Relaxed structures from a DFT study of these cases:
- the reaction AlCl3* + CO(g) → AlCl3(CO)* at a top Al atom (originally bonded to 3 O) on bare amorphous Al2O3
- the reaction AlCl3(CO)* + 3 H* (on O) → Al vacancy holding 3 H + AlCl3(CO)(g) at a top Al atom (originally bonded to 3 O) on bare amorphous Al2O3
- the reaction Al* + 3 HCl(g) + CO(g) → Al vacancy holding 3 H + AlCl3(CO)(g) at a top Al atom (originally bonded to 3 O) on bare amorphous Al2O3
- a top Al atom (originally bonded to 3 O) carrying 3 Cl (the surface has 3 H on its O atoms) on bare amorphous Al2O3
- a top Al atom (originally bonded to 3 O) carrying 3 Cl and 1 CO (the surface has 3 H on its O atoms) on bare amorphous Al2O3

They can include metastable forms and reference structures, such as a clean host or a free molecule. Learned potentials proposed many of the starting structures, and made any amorphous part.

A slab (Al36Cl3H9O57), relaxed in r2SCAN+rVV10 with the first 52 atoms held:
105
Lattice="10.3634 0 0 -0.0736 10.699 0 0 0 30" pbc="T T F"
H 0.559 4.656 6
H 9.607 0.713 6.199
H 5.632 10.403 6.731
O 0.467 5.129 6.829
O 9.748 10.666 6.761
H 9.216 6.821 7.071
O 5.081 10.394 7.52
H 5.85 3.325 7.611
H 1.074 0.032 7.696
O 8.667 6.339 7.703
O 9.895 2.857 7.856
O 7.309 9.059 7.923
O 7.394 1.112 8.008
O 5.21 2.731 8.013
O 2.407 3.369 8.13
Al 9.449 4.684 8.081
Al 1.776 5.05 8.104
O 2.843 6.349 8.106
Al 8.641 10.293 8.097
O 1.708 0.529 8.281
Al 1.059 2.227 8.485
Al 5.694 1.061 8.626
O 7.882 4.029 8.639
O 9.609 8.793 8.656
Al 8.473 2.212 8.85
Al 5.698 9.097 8.78
Al 8.071 7.672 8.858
O 3.776 9.044 9.201
Al 3.864 3.176 9.336
O 0.419 4.942 9.326
O 9.387 0.712 9.424
Al 3.141 7.388 9.432
O 4.031 1.361 9.509
O 6.329 7.542 9.528
Al 2.936 10.63 9.5
O 5.972 10.427 9.972
Al 6.879 4.149 10.114
O 0.801 2.328 10.245
O 5.134 4.168 10.174
Al 10.305 8.272 10.16
O 1.593 7.613 10.329
O 9.011 7.104 10.36
O 7.605 2.534 10.503
O 2.728 4.054 10.619
Al 0.226 0.58 10.739
O 4.096 6.629 10.674
Al 0.954 4.024 10.781
O 1.936 10.629 10.955
O 7.274 5.504 11.122
Al 5.875 6.843 11.183
O 9.971 9.604 11.252
Al 4.009 4.947 11.604
Al 5.908 10.137 11.717
Al 8.93 6.028 11.786
O 10.14 4.634 11.922
Al 8.106 1.853 12.045
Al 1.734 7.188 12.044
O 9.799 1.362 12.161
O 6.289 8.391 12.18
O 2.306 5.637 12.506
O 0.006 7.332 12.5
O 7.191 0.431 12.613
O 5.286 5.855 12.567
O 4.368 10.474 12.599
Al 2.475 10.281 12.671
O 2.638 8.413 12.896
Al 9.97 9.014 12.926
O 3.881 3.963 13.254
O 2.246 1.377 13.385
O 7.712 2.896 13.431
O 0.828 10.126 13.501
O 8.659 5.636 13.616
Al 0.434 1.196 13.662
Al 10.149 4.645 13.722
Al 6.895 8.349 13.871
O 8.492 9.092 13.877
Al 3.353 2.507 14.051
O 0.036 2.969 14.203
Al 2.601 5.081 14.167
Al 5.217 5.792 14.266
Al 7.834 0.066 14.425
Al 4.73 10.585 14.384
O 4.831 1.69 14.521
Al 6.289 2.725 14.575
Al 2.876 8.117 14.644
O 6.256 9.787 14.707
O 9.441 0.786 14.781
O 0.951 5.482 14.777
O 3.633 6.444 14.796
O 6.55 6.891 14.756
Al 8.814 2.453 14.947
O 6.132 4.45 15.009
Al 7.694 5.497 15.086
O 3.481 9.66 15.078
O 2.702 3.596 15.304
O 1.234 7.916 15.384
O 7.279 1.571 15.455
O 8.58 4.052 15.808
H 1.026 8.74 15.844
H 2.015 3.505 15.989
Al 0.794 6.337 16.366
H 9.259 4.179 16.529
Cl 8.938 6.889 16.586
Cl 0.556 4.281 17.484
Cl 2.114 7.014 17.934

A slab (Al36Cl3H9O57), relaxed in r2SCAN+rVV10 with the first 52 atoms held:
105
Lattice="10.3634 0 0 -0.0736 10.699 0 0 0 30" pbc="T T F"
H 0.559 4.656 6
H 9.607 0.713 6.199
H 5.632 10.403 6.731
O 0.467 5.129 6.829
O 9.748 10.666 6.761
H 9.216 6.821 7.071
O 5.081 10.394 7.52
H 5.85 3.325 7.611
H 1.074 0.032 7.696
O 8.667 6.339 7.703
O 9.895 2.857 7.856
O 7.309 9.059 7.923
O 7.394 1.112 8.008
O 5.21 2.731 8.013
O 2.407 3.369 8.13
Al 9.449 4.684 8.081
Al 1.776 5.05 8.104
O 2.843 6.349 8.106
Al 8.641 10.293 8.097
O 1.708 0.529 8.281
Al 1.059 2.227 8.485
Al 5.694 1.061 8.626
O 7.882 4.029 8.639
O 9.609 8.793 8.656
Al 8.473 2.212 8.85
Al 5.698 9.097 8.78
Al 8.071 7.672 8.858
O 3.776 9.044 9.201
Al 3.864 3.176 9.336
O 0.419 4.942 9.326
O 9.387 0.712 9.424
Al 3.141 7.388 9.432
O 4.031 1.361 9.509
O 6.329 7.542 9.528
Al 2.936 10.63 9.5
O 5.972 10.427 9.972
Al 6.879 4.149 10.114
O 0.801 2.328 10.245
O 5.134 4.168 10.174
Al 10.305 8.272 10.16
O 1.593 7.613 10.329
O 9.011 7.104 10.36
O 7.605 2.534 10.503
O 2.728 4.054 10.619
Al 0.226 0.58 10.739
O 4.096 6.629 10.674
Al 0.954 4.024 10.781
O 1.936 10.629 10.955
O 7.274 5.504 11.122
Al 5.875 6.843 11.183
O 9.971 9.604 11.252
Al 4.009 4.947 11.604
Al 5.908 10.137 11.717
Al 8.931 6.028 11.786
O 10.14 4.634 11.922
Al 8.106 1.853 12.045
Al 1.734 7.188 12.044
O 9.799 1.362 12.161
O 6.291 8.392 12.18
O 2.306 5.637 12.506
O 0.006 7.332 12.501
O 7.191 0.431 12.612
O 5.287 5.855 12.567
O 4.368 10.474 12.599
Al 2.475 10.281 12.671
O 2.636 8.413 12.899
Al 9.97 9.015 12.926
O 3.882 3.963 13.253
O 2.246 1.377 13.384
O 7.712 2.895 13.431
O 0.828 10.126 13.501
O 8.66 5.636 13.617
Al 0.434 1.196 13.661
Al 10.15 4.645 13.722
Al 6.895 8.349 13.871
O 8.492 9.092 13.877
Al 3.353 2.507 14.049
O 0.036 2.969 14.202
Al 2.602 5.082 14.167
Al 5.218 5.793 14.265
Al 7.834 0.066 14.425
Al 4.73 10.585 14.384
O 4.832 1.691 14.521
Al 6.289 2.726 14.575
Al 2.877 8.117 14.646
O 6.257 9.788 14.707
O 9.441 0.786 14.779
O 0.951 5.483 14.778
O 3.634 6.444 14.796
O 6.551 6.891 14.757
Al 8.815 2.453 14.946
O 6.132 4.451 15.008
Al 7.695 5.497 15.087
O 3.481 9.66 15.079
O 2.703 3.596 15.302
O 1.237 7.915 15.391
O 7.28 1.572 15.456
O 8.581 4.051 15.808
H 1.032 8.736 15.858
H 2.014 3.504 15.986
Al 0.797 6.335 16.368
H 9.26 4.179 16.53
Cl 8.94 6.886 16.588
Cl 0.557 4.279 17.484
Cl 2.114 7.011 17.941

A slab (Al36Cl3H9O57), relaxed in r2SCAN+rVV10 with the first 52 atoms held:
105
Lattice="10.3634 0 0 -0.0736 10.699 0 0 0 30" pbc="T T F"
H 0.559 4.656 6
H 9.607 0.713 6.199
H 5.632 10.403 6.731
O 0.467 5.129 6.829
O 9.748 10.666 6.761
H 9.216 6.821 7.071
O 5.081 10.394 7.52
H 5.85 3.325 7.611
H 1.074 0.032 7.696
O 8.667 6.339 7.703
O 9.895 2.857 7.856
O 7.309 9.059 7.923
O 7.394 1.112 8.008
O 5.21 2.731 8.013
O 2.407 3.369 8.13
Al 9.449 4.684 8.081
Al 1.776 5.05 8.104
O 2.843 6.349 8.106
Al 8.641 10.293 8.097
O 1.708 0.529 8.281
Al 1.059 2.227 8.485
Al 5.694 1.061 8.626
O 7.882 4.029 8.639
O 9.609 8.793 8.656
Al 8.473 2.212 8.85
Al 5.698 9.097 8.78
Al 8.071 7.672 8.858
O 3.776 9.044 9.201
Al 3.864 3.176 9.336
O 0.419 4.942 9.326
O 9.387 0.712 9.424
Al 3.141 7.388 9.432
O 4.031 1.361 9.509
O 6.329 7.542 9.528
Al 2.936 10.63 9.5
O 5.972 10.427 9.972
Al 6.879 4.149 10.114
O 0.801 2.328 10.245
O 5.134 4.168 10.174
Al 10.305 8.272 10.16
O 1.593 7.613 10.329
O 9.011 7.104 10.36
O 7.605 2.534 10.503
O 2.728 4.054 10.619
Al 0.226 0.58 10.739
O 4.096 6.629 10.674
Al 0.954 4.024 10.781
O 1.936 10.629 10.955
O 7.274 5.504 11.122
Al 5.875 6.843 11.183
O 9.971 9.604 11.252
Al 4.009 4.947 11.604
Al 5.968 10.15 11.715
Al 8.928 6.023 11.771
O 10.061 4.548 11.921
Al 8.149 1.885 12.041
Al 1.755 7.177 12.041
O 9.824 1.299 12.202
O 6.311 8.405 12.182
O 2.267 5.619 12.524
O 0.045 7.333 12.489
O 7.251 0.45 12.635
O 5.272 5.858 12.559
O 4.423 10.479 12.594
Al 2.533 10.269 12.655
O 2.703 8.391 12.896
Al 9.981 8.99 12.897
O 7.726 3.051 13.258
O 3.874 4.005 13.302
O 2.336 1.307 13.446
O 8.566 5.763 13.532
O 0.886 10.043 13.512
Al 0.481 1.109 13.694
Al 9.778 4.383 13.711
Al 6.906 8.347 13.879
O 8.53 9.061 13.876
Al 3.454 2.491 14.052
O 0.08 2.797 14.216
Al 2.426 5.039 14.202
Al 5.131 5.695 14.246
Al 7.958 0.075 14.423
Al 4.836 10.618 14.363
O 4.987 1.725 14.489
Al 6.496 2.766 14.496
Al 3.044 8.096 14.606
O 6.427 6.904 14.736
O 6.36 9.837 14.733
O 0.726 5.242 14.772
O 3.554 6.376 14.824
O 9.596 0.626 14.952
O 6.157 4.439 15.023
Al 7.627 5.541 15.002
O 3.647 9.62 15.084
O 2.714 3.522 15.326
O 7.49 1.665 15.445
Al 9.173 2.327 15.443
O 8.836 4.205 15.506
O 1.447 8.056 15.552
H 0.992 8.909 15.621
H 2.05 3.235 15.963
Al 10.27 5.037 16.34
H 1.326 7.494 16.359
Cl 8.702 6.685 16.736
Cl 0.077 2.844 17.33
Cl 1.37 5.911 17.713

A slab (Al36Cl3H9O57), relaxed in r2SCAN+rVV10 with the first 52 atoms held:
105
Lattice="10.3634 0 0 -0.0736 10.699 0 0 0 30" pbc="T T F"
H 0.559 4.656 6
H 9.607 0.713 6.199
H 5.632 10.403 6.731
O 0.467 5.129 6.829
O 9.748 10.666 6.761
H 9.216 6.821 7.071
O 5.081 10.394 7.52
H 5.85 3.325 7.611
H 1.074 0.032 7.696
O 8.667 6.339 7.703
O 9.895 2.857 7.856
O 7.309 9.059 7.923
O 7.394 1.112 8.008
O 5.21 2.731 8.013
O 2.407 3.369 8.13
Al 9.449 4.684 8.081
Al 1.776 5.05 8.104
O 2.843 6.349 8.106
Al 8.641 10.293 8.097
O 1.708 0.529 8.281
Al 1.059 2.227 8.485
Al 5.694 1.061 8.626
O 7.882 4.029 8.639
O 9.609 8.793 8.656
Al 8.473 2.212 8.85
Al 5.698 9.097 8.78
Al 8.071 7.672 8.858
O 3.776 9.044 9.201
Al 3.864 3.176 9.336
O 0.419 4.942 9.326
O 9.387 0.712 9.424
Al 3.141 7.388 9.432
O 4.031 1.361 9.509
O 6.329 7.542 9.528
Al 2.936 10.63 9.5
O 5.972 10.427 9.972
Al 6.879 4.149 10.114
O 0.801 2.328 10.245
O 5.134 4.168 10.174
Al 10.305 8.272 10.16
O 1.593 7.613 10.329
O 9.011 7.104 10.36
O 7.605 2.534 10.503
O 2.728 4.054 10.619
Al 0.226 0.58 10.739
O 4.096 6.629 10.674
Al 0.954 4.024 10.781
O 1.936 10.629 10.955
O 7.274 5.504 11.122
Al 5.875 6.843 11.183
O 9.971 9.604 11.252
Al 4.009 4.947 11.604
Al 8.916 6.044 11.749
Al 5.868 10.159 11.691
O 10.112 4.651 11.941
Al 8.123 1.891 12.026
Al 1.852 7.165 12.05
O 6.263 8.428 12.14
O 9.79 1.337 12.165
O 7.237 0.418 12.487
O 0.138 7.332 12.503
O 5.192 5.977 12.633
O 4.37 10.517 12.613
O 2.426 5.609 12.656
Al 2.472 10.387 12.68
O 4.626 3.479 12.823
O 2.613 8.486 12.95
Al 10.065 8.987 12.898
O 2.233 1.435 13.319
O 7.663 2.869 13.42
O 8.515 5.897 13.486
O 0.801 10.178 13.594
Al 0.404 1.282 13.689
Al 3.447 2.603 13.827
Al 9.88 4.646 13.763
Al 6.879 8.388 13.806
O 8.534 9.027 13.765
Al 7.878 10.668 14.101
O 10.339 2.967 14.152
Al 6.006 3.06 14.151
Al 5.084 5.991 14.337
Al 4.861 0.003 14.395
Al 2.323 5.305 14.428
O 4.833 1.727 14.593
O 6.36 9.921 14.63
Al 2.913 8.287 14.687
O 9.233 0.881 14.793
O 6.416 7.086 14.808
O 2.925 3.818 14.907
O 0.649 5.495 14.895
O 3.504 6.621 14.92
O 6.073 4.662 14.956
Al 7.584 5.678 14.997
Al 8.762 2.61 15.064
O 3.591 9.758 15.15
O 8.795 4.405 15.401
O 7.108 2.237 15.678
O 1.365 8.205 15.697
H 0.958 9.056 15.908
Al 10.2 5.052 16.464
H 1.275 7.558 16.462
H 6.793 2.247 16.583
Cl 8.593 6.714 16.842
Cl 10.191 3.017 17.357
Cl 1.322 6.059 17.762

A slab (Al36CCl3H9O58), relaxed in r2SCAN+rVV10 with the first 52 atoms held:
107
Lattice="10.3634 0 0 -0.0736 10.699 0 0 0 30" pbc="T T F"
H 0.559 4.656 6
H 9.607 0.713 6.199
H 5.632 10.403 6.731
O 0.467 5.129 6.829
O 9.748 10.666 6.761
H 9.216 6.821 7.071
O 5.081 10.394 7.52
H 5.85 3.325 7.611
H 1.074 0.032 7.696
O 8.667 6.339 7.703
O 9.895 2.857 7.856
O 7.309 9.059 7.923
O 7.394 1.112 8.008
O 5.21 2.731 8.013
O 2.407 3.369 8.13
Al 9.449 4.684 8.081
Al 1.776 5.05 8.104
O 2.843 6.349 8.106
Al 8.641 10.293 8.097
O 1.708 0.529 8.281
Al 1.059 2.227 8.485
Al 5.694 1.061 8.626
O 7.882 4.029 8.639
O 9.609 8.793 8.656
Al 8.473 2.212 8.85
Al 5.698 9.097 8.78
Al 8.071 7.672 8.858
O 3.776 9.044 9.201
Al 3.864 3.176 9.336
O 0.419 4.942 9.326
O 9.387 0.712 9.424
Al 3.141 7.388 9.432
O 4.031 1.361 9.509
O 6.329 7.542 9.528
Al 2.936 10.63 9.5
O 5.972 10.427 9.972
Al 6.879 4.149 10.114
O 0.801 2.328 10.245
O 5.134 4.168 10.174
Al 10.305 8.272 10.16
O 1.593 7.613 10.329
O 9.011 7.104 10.36
O 7.605 2.534 10.503
O 2.728 4.054 10.619
Al 0.226 0.58 10.739
O 4.096 6.629 10.674
Al 0.954 4.024 10.781
O 1.936 10.629 10.955
O 7.274 5.504 11.122
Al 5.875 6.843 11.183
O 9.971 9.604 11.252
Al 4.009 4.947 11.604
Al 5.91 10.137 11.715
Al 8.929 6.021 11.788
O 10.156 4.643 11.934
Al 8.109 1.852 12.044
Al 1.729 7.189 12.048
O 9.802 1.362 12.161
O 6.285 8.392 12.177
O 2.297 5.64 12.521
O 5.293 5.838 12.546
O 0.009 7.34 12.517
O 7.191 0.431 12.61
O 4.368 10.472 12.597
Al 2.476 10.285 12.673
O 2.627 8.41 12.918
Al 9.967 9.024 12.925
O 3.881 3.981 13.272
O 2.254 1.379 13.382
O 7.718 2.893 13.43
O 0.834 10.125 13.503
O 8.654 5.628 13.607
Al 0.441 1.2 13.66
Al 10.162 4.671 13.75
Al 6.895 8.349 13.867
O 8.491 9.096 13.871
Al 3.357 2.514 14.047
O 0.051 2.979 14.202
Al 2.584 5.098 14.187
Al 5.23 5.762 14.237
Al 7.843 0.064 14.428
Al 4.746 10.597 14.377
O 4.838 1.7 14.515
Al 6.302 2.724 14.579
Al 2.92 8.121 14.65
O 6.532 6.885 14.724
O 6.263 9.79 14.705
O 9.449 0.789 14.773
O 0.947 5.507 14.843
O 3.667 6.442 14.776
Al 8.825 2.453 14.938
O 6.138 4.444 15.014
Al 7.701 5.512 15.09
O 3.51 9.667 15.087
O 2.686 3.587 15.31
O 7.288 1.566 15.455
O 1.471 7.863 15.679
O 8.585 4.039 15.798
H 1.958 3.461 15.944
H 1.33 8.622 16.262
H 9.218 4.174 16.547
Al 0.847 6.303 16.534
Cl 8.881 6.846 16.512
C 2.875 5.838 17.244
Cl 0.548 4.218 17.563
O 3.813 5.63 17.833
Cl 0.976 7.399 18.481

A slab (Al36CCl3H9O58), relaxed in r2SCAN+rVV10 with the first 52 atoms held:
107
Lattice="10.3634 0 0 -0.0736 10.699 0 0 0 30" pbc="T T F"
H 0.559 4.656 6
H 9.607 0.713 6.199
H 5.632 10.403 6.731
O 0.467 5.129 6.829
O 9.748 10.666 6.761
H 9.216 6.821 7.071
O 5.081 10.394 7.52
H 5.85 3.325 7.611
H 1.074 0.032 7.696
O 8.667 6.339 7.703
O 9.895 2.857 7.856
O 7.309 9.059 7.923
O 7.394 1.112 8.008
O 5.21 2.731 8.013
O 2.407 3.369 8.13
Al 9.449 4.684 8.081
Al 1.776 5.05 8.104
O 2.843 6.349 8.106
Al 8.641 10.293 8.097
O 1.708 0.529 8.281
Al 1.059 2.227 8.485
Al 5.694 1.061 8.626
O 7.882 4.029 8.639
O 9.609 8.793 8.656
Al 8.473 2.212 8.85
Al 5.698 9.097 8.78
Al 8.071 7.672 8.858
O 3.776 9.044 9.201
Al 3.864 3.176 9.336
O 0.419 4.942 9.326
O 9.387 0.712 9.424
Al 3.141 7.388 9.432
O 4.031 1.361 9.509
O 6.329 7.542 9.528
Al 2.936 10.63 9.5
O 5.972 10.427 9.972
Al 6.879 4.149 10.114
O 0.801 2.328 10.245
O 5.134 4.168 10.174
Al 10.305 8.272 10.16
O 1.593 7.613 10.329
O 9.011 7.104 10.36
O 7.605 2.534 10.503
O 2.728 4.054 10.619
Al 0.226 0.58 10.739
O 4.096 6.629 10.674
Al 0.954 4.024 10.781
O 1.936 10.629 10.955
O 7.274 5.504 11.122
Al 5.875 6.843 11.183
O 9.971 9.604 11.252
Al 4.009 4.947 11.604
Al 5.905 10.14 11.712
Al 8.928 6.016 11.785
O 10.145 4.632 11.93
Al 8.107 1.855 12.044
Al 1.728 7.19 12.054
O 9.799 1.354 12.167
O 6.284 8.396 12.176
O 2.269 5.628 12.515
O 5.3 5.832 12.543
O 0.003 7.341 12.518
O 7.186 0.436 12.61
O 4.362 10.472 12.588
Al 2.467 10.278 12.683
O 2.607 8.418 12.932
Al 9.953 9.024 12.914
O 3.869 3.974 13.252
O 2.238 1.37 13.383
O 7.713 2.898 13.427
O 0.813 10.115 13.532
O 8.662 5.631 13.605
Al 0.428 1.2 13.671
Al 10.17 4.67 13.744
Al 6.891 8.362 13.865
O 8.487 9.108 13.874
Al 3.348 2.51 14.032
O 0.04 2.978 14.209
Al 2.599 5.1 14.185
Al 5.225 5.793 14.237
Al 7.828 0.08 14.426
Al 4.738 10.605 14.366
O 4.834 1.705 14.496
Al 6.288 2.74 14.568
O 3.657 6.479 14.697
O 6.54 6.899 14.724
Al 2.907 8.136 14.68
O 6.255 9.799 14.706
O 9.435 0.798 14.792
Al 8.81 2.47 14.942
O 0.959 5.475 14.854
O 6.131 4.46 14.996
Al 7.694 5.517 15.074
O 3.485 9.7 15.07
O 2.707 3.583 15.301
O 7.272 1.584 15.454
O 1.401 7.901 15.661
H 0.851 8.692 15.699
O 8.571 4.062 15.799
H 2.047 3.476 15.998
Al 0.931 6.283 16.51
Cl 8.914 6.922 16.46
H 9.19 4.207 16.567
Cl 2.955 6.148 17.483
Cl 0.35 4.385 17.696
C 0.669 7.321 18.433
O 0.645 7.741 19.476

A slab (Al36CCl3H9O58), relaxed in r2SCAN+rVV10 with the first 52 atoms held:
107
Lattice="10.3634 0 0 -0.0736 10.699 0 0 0 30" pbc="T T F"
H 0.559 4.656 6
H 9.607 0.713 6.199
H 5.632 10.403 6.731
O 0.467 5.129 6.829
O 9.748 10.666 6.761
H 9.216 6.821 7.071
O 5.081 10.394 7.52
H 5.85 3.325 7.611
H 1.074 0.032 7.696
O 8.667 6.339 7.703
O 9.895 2.857 7.856
O 7.309 9.059 7.923
O 7.394 1.112 8.008
O 5.21 2.731 8.013
O 2.407 3.369 8.13
Al 9.449 4.684 8.081
Al 1.776 5.05 8.104
O 2.843 6.349 8.106
Al 8.641 10.293 8.097
O 1.708 0.529 8.281
Al 1.059 2.227 8.485
Al 5.694 1.061 8.626
O 7.882 4.029 8.639
O 9.609 8.793 8.656
Al 8.473 2.212 8.85
Al 5.698 9.097 8.78
Al 8.071 7.672 8.858
O 3.776 9.044 9.201
Al 3.864 3.176 9.336
O 0.419 4.942 9.326
O 9.387 0.712 9.424
Al 3.141 7.388 9.432
O 4.031 1.361 9.509
O 6.329 7.542 9.528
Al 2.936 10.63 9.5
O 5.972 10.427 9.972
Al 6.879 4.149 10.114
O 0.801 2.328 10.245
O 5.134 4.168 10.174
Al 10.305 8.272 10.16
O 1.593 7.613 10.329
O 9.011 7.104 10.36
O 7.605 2.534 10.503
O 2.728 4.054 10.619
Al 0.226 0.58 10.739
O 4.096 6.629 10.674
Al 0.954 4.024 10.781
O 1.936 10.629 10.955
O 7.274 5.504 11.122
Al 5.875 6.843 11.183
O 9.971 9.604 11.252
Al 4.009 4.947 11.604
Al 5.947 10.146 11.712
Al 8.949 6.041 11.778
O 9.975 4.485 11.866
Al 8.152 1.828 11.996
Al 1.746 7.169 12.053
O 9.828 1.32 12.195
O 6.301 8.409 12.179
O 0.014 7.316 12.479
O 7.23 0.462 12.634
O 2.173 5.585 12.567
O 5.278 5.856 12.552
O 4.42 10.493 12.586
Al 2.533 10.248 12.658
O 2.71 8.383 12.87
Al 9.991 8.987 12.903
O 7.821 3.047 13.248
O 3.879 4.005 13.279
O 2.337 1.32 13.431
Al 9.374 4.08 13.524
O 8.552 5.687 13.536
O 0.884 10.064 13.47
Al 0.498 1.118 13.688
Al 6.889 8.361 13.876
O 8.517 9.063 13.854
Al 3.464 2.493 14.024
O 0.068 2.837 14.228
Al 2.445 5.038 14.246
Al 5.154 5.724 14.243
Al 7.959 0.066 14.415
Al 4.814 10.616 14.362
O 5.01 1.738 14.467
Al 6.516 2.771 14.515
Al 2.933 8.103 14.641
O 6.451 6.913 14.738
O 6.35 9.849 14.729
O 3.584 6.375 14.797
O 9.596 0.615 14.905
O 6.198 4.45 15
O 3.602 9.637 15.05
O 0.832 5.405 15.1
Al 7.667 5.581 15.054
H 0.885 6.44 15.193
O 2.705 3.508 15.298
O 7.512 1.664 15.434
O 1.371 7.818 15.379
Al 9.224 2.273 15.52
O 8.828 4.168 15.6
H 0.81 8.571 15.575
H 2.076 3.228 15.974
Al 10.176 4.965 16.591
Cl 8.793 6.863 16.584
Cl 0.203 2.475 17.279
Cl 1.252 5.535 18.103
C 8.937 4.588 18.46
O 8.472 4.486 19.479

A slab (Al36CCl3H9O58), relaxed in r2SCAN+rVV10 with the first 52 atoms held:
107
Lattice="10.3634 0 0 -0.0736 10.699 0 0 0 30" pbc="T T F"
H 0.559 4.656 6
H 9.607 0.713 6.199
H 5.632 10.403 6.731
O 0.467 5.129 6.829
O 9.748 10.666 6.761
H 9.216 6.821 7.071
O 5.081 10.394 7.52
H 5.85 3.325 7.611
H 1.074 0.032 7.696
O 8.667 6.339 7.703
O 9.895 2.857 7.856
O 7.309 9.059 7.923
O 7.394 1.112 8.008
O 5.21 2.731 8.013
O 2.407 3.369 8.13
Al 9.449 4.684 8.081
Al 1.776 5.05 8.104
O 2.843 6.349 8.106
Al 8.641 10.293 8.097
O 1.708 0.529 8.281
Al 1.059 2.227 8.485
Al 5.694 1.061 8.626
O 7.882 4.029 8.639
O 9.609 8.793 8.656
Al 8.473 2.212 8.85
Al 5.698 9.097 8.78
Al 8.071 7.672 8.858
O 3.776 9.044 9.201
Al 3.864 3.176 9.336
O 0.419 4.942 9.326
O 9.387 0.712 9.424
Al 3.141 7.388 9.432
O 4.031 1.361 9.509
O 6.329 7.542 9.528
Al 2.936 10.63 9.5
O 5.972 10.427 9.972
Al 6.879 4.149 10.114
O 0.801 2.328 10.245
O 5.134 4.168 10.174
Al 10.305 8.272 10.16
O 1.593 7.613 10.329
O 9.011 7.104 10.36
O 7.605 2.534 10.503
O 2.728 4.054 10.619
Al 0.226 0.58 10.739
O 4.096 6.629 10.674
Al 0.954 4.024 10.781
O 1.936 10.629 10.955
O 7.274 5.504 11.122
Al 5.875 6.843 11.183
O 9.971 9.604 11.252
Al 4.009 4.947 11.604
Al 5.963 10.152 11.717
Al 8.923 6.008 11.766
O 10.088 4.572 11.934
Al 8.138 1.89 12.049
Al 1.769 7.181 12.043
O 9.822 1.308 12.189
O 6.301 8.404 12.182
O 0.06 7.347 12.516
O 7.252 0.44 12.627
O 2.263 5.622 12.562
O 5.275 5.855 12.555
O 4.423 10.493 12.6
Al 2.539 10.265 12.655
O 2.739 8.394 12.871
Al 9.958 9.004 12.882
O 7.67 3.036 13.26
O 3.89 4.001 13.308
O 2.327 1.307 13.434
O 8.586 5.744 13.534
O 0.879 10.034 13.52
Al 0.477 1.132 13.677
Al 9.862 4.455 13.748
Al 6.898 8.35 13.879
O 8.52 9.062 13.867
Al 3.447 2.487 14.05
O 0.08 2.839 14.193
Al 2.446 5.044 14.245
Al 5.155 5.679 14.244
Al 7.941 0.085 14.412
Al 4.823 10.616 14.377
O 4.971 1.719 14.516
Al 6.48 2.761 14.521
Al 3.071 8.076 14.592
O 6.442 6.896 14.727
O 6.351 9.838 14.733
O 3.588 6.368 14.83
O 9.573 0.647 14.878
O 0.741 5.32 14.86
O 6.181 4.444 15.05
Al 7.658 5.549 15.012
H 0.951 8.88 15.04
O 3.632 9.609 15.081
H 0.819 7.27 15.19
O 2.702 3.518 15.317
Al 9.178 2.334 15.432
O 1.387 8.054 15.361
O 7.487 1.67 15.465
O 8.864 4.226 15.588
H 2.059 3.239 15.983
Al 10.258 5.038 16.495
Cl 8.86 6.924 16.505
Cl 0.203 2.526 17.219
Cl 1.513 5.655 17.784
C 9.191 4.735 18.43
O 8.768 4.644 19.468

A slab (Al35H9O57), relaxed in r2SCAN+rVV10 with the first 52 atoms held:
101
Lattice="10.3634 0 0 -0.0736 10.699 0 0 0 30" pbc="T T F"
H 0.559 4.656 6
H 9.607 0.713 6.199
H 5.632 10.403 6.731
O 0.467 5.129 6.829
O 9.748 10.666 6.761
H 9.216 6.821 7.071
O 5.081 10.394 7.52
H 5.85 3.325 7.611
H 1.074 0.032 7.696
O 8.667 6.339 7.703
O 9.895 2.857 7.856
O 7.309 9.059 7.923
O 7.394 1.112 8.008
O 5.21 2.731 8.013
O 2.407 3.369 8.13
Al 9.449 4.684 8.081
Al 1.776 5.05 8.104
O 2.843 6.349 8.106
Al 8.641 10.293 8.097
O 1.708 0.529 8.281
Al 1.059 2.227 8.485
Al 5.694 1.061 8.626
O 7.882 4.029 8.639
O 9.609 8.793 8.656
Al 8.473 2.212 8.85
Al 5.698 9.097 8.78
Al 8.071 7.672 8.858
O 3.776 9.044 9.201
Al 3.864 3.176 9.336
O 0.419 4.942 9.326
O 9.387 0.712 9.424
Al 3.141 7.388 9.432
O 4.031 1.361 9.509
O 6.329 7.542 9.528
Al 2.936 10.63 9.5
O 5.972 10.427 9.972
Al 6.879 4.149 10.114
O 0.801 2.328 10.245
O 5.134 4.168 10.174
Al 10.305 8.272 10.16
O 1.593 7.613 10.329
O 9.011 7.104 10.36
O 7.605 2.534 10.503
O 2.728 4.054 10.619
Al 0.226 0.58 10.739
O 4.096 6.629 10.674
Al 0.954 4.024 10.781
O 1.936 10.629 10.955
O 7.274 5.504 11.122
Al 5.875 6.843 11.183
O 9.971 9.604 11.252
Al 4.009 4.947 11.604
Al 5.895 10.06 11.666
Al 8.914 6.029 11.772
O 10.197 4.677 11.935
Al 8.053 1.829 12.003
Al 1.778 7.134 12.048
O 6.388 8.39 12.126
O 9.737 1.376 12.175
O 7.25 0.35 12.456
O 0.027 7.287 12.504
O 4.407 10.556 12.524
O 2.458 5.599 12.641
O 5.242 5.909 12.644
O 4.378 3.472 12.735
Al 2.454 10.296 12.805
O 2.516 8.446 12.899
Al 9.934 8.956 12.889
O 2.08 1.414 13.257
O 7.466 2.763 13.468
O 8.56 5.542 13.524
Al 0.312 1.247 13.684
Al 3.362 2.442 13.713
Al 10.136 4.776 13.747
O 0.62 10.156 13.655
Al 5.764 3.226 13.838
O 8.439 8.995 13.821
Al 6.659 8.394 14.001
Al 7.858 10.63 14.078
O 10.341 3.039 14.202
O 4.916 8.16 14.243
Al 4.764 10.695 14.305
Al 2.381 5.356 14.401
Al 5.162 6.326 14.367
O 4.848 1.789 14.499
Al 3.206 8.282 14.576
O 3.197 10.084 14.737
O 9.065 1.009 14.829
O 2.607 3.621 14.842
O 5.862 4.64 14.839
O 0.763 5.678 14.821
O 6.366 10.117 14.779
Al 8.706 2.736 14.859
Al 7.528 5.329 14.948
O 6.838 6.924 14.984
O 3.506 6.443 15.078
H 1.731 3.338 15.158
H 1.017 8.934 15.208
H 1.026 7.313 15.352
O 1.533 8.161 15.513
O 8.37 4.091 15.814
